Relaxed structures: HfCoBi

In HfCoBi, every Co atom was replaced by Rh or Ir. Each began in the structure of HfCoBi, and the atoms and the lattice relaxed within its symmetry.

HfCoBi (F-43m), relaxed in N12 (VASP):
{"group": "F-43m", "cell": {"a": 6.101}, "sites": [["Bi", "4b", 0, 0, 0.5], ["Co", "4c", 0.25, 0.25, 0.25], ["Hf", "4a", 0, 0, 0]]}

HfCoBi (F-43m), relaxed in MS2 (GPAW):
{"group": "F-43m", "cell": {"a": 6.104}, "sites": [["Bi", "4b", 0, 0, 0.5], ["Co", "4c", 0.25, 0.25, 0.25], ["Hf", "4a", 0, 0, 0]]}

HfRhBi (F-43m), relaxed in N12 (VASP):
{"group": "F-43m", "cell": {"a": 6.336}, "sites": [["Bi", "4b", 0, 0, 0.5], ["Hf", "4a", 0, 0, 0], ["Rh", "4c", 0.25, 0.25, 0.25]]}

HfRhBi (F-43m), relaxed in MS2 (GPAW):
{"group": "F-43m", "cell": {"a": 6.342}, "sites": [["Bi", "4b", 0, 0, 0.5], ["Hf", "4a", 0, 0, 0], ["Rh", "4c", 0.25, 0.25, 0.25]]}

HfIrBi (F-43m), relaxed in N12 (VASP):
{"group": "F-43m", "cell": {"a": 6.371}, "sites": [["Bi", "4b", 0, 0, 0.5], ["Hf", "4a", 0, 0, 0], ["Ir", "4c", 0.25, 0.25, 0.25]]}

HfIrBi (F-43m), relaxed in MS2 (GPAW):
{"group": "F-43m", "cell": {"a": 6.367}, "sites": [["Bi", "4b", 0, 0, 0.5], ["Hf", "4a", 0, 0, 0], ["Ir", "4c", 0.25, 0.25, 0.25]]}

HfIrBi (F-43m), held on the lattice of HfCoBi, relaxed in N12 (VASP):
{"group": "F-43m", "cell": {"a": 6.101}, "sites": [["Bi", "4b", 0, 0, 0.5], ["Hf", "4a", 0, 0, 0], ["Ir", "4c", 0.25, 0.25, 0.25]]}

HfIrBi (F-43m), held on the lattice of HfCoBi, relaxed in MS2 (GPAW):
{"group": "F-43m", "cell": {"a": 6.104}, "sites": [["Bi", "4b", 0, 0, 0.5], ["Hf", "4a", 0, 0, 0], ["Ir", "4c", 0.25, 0.25, 0.25]]}
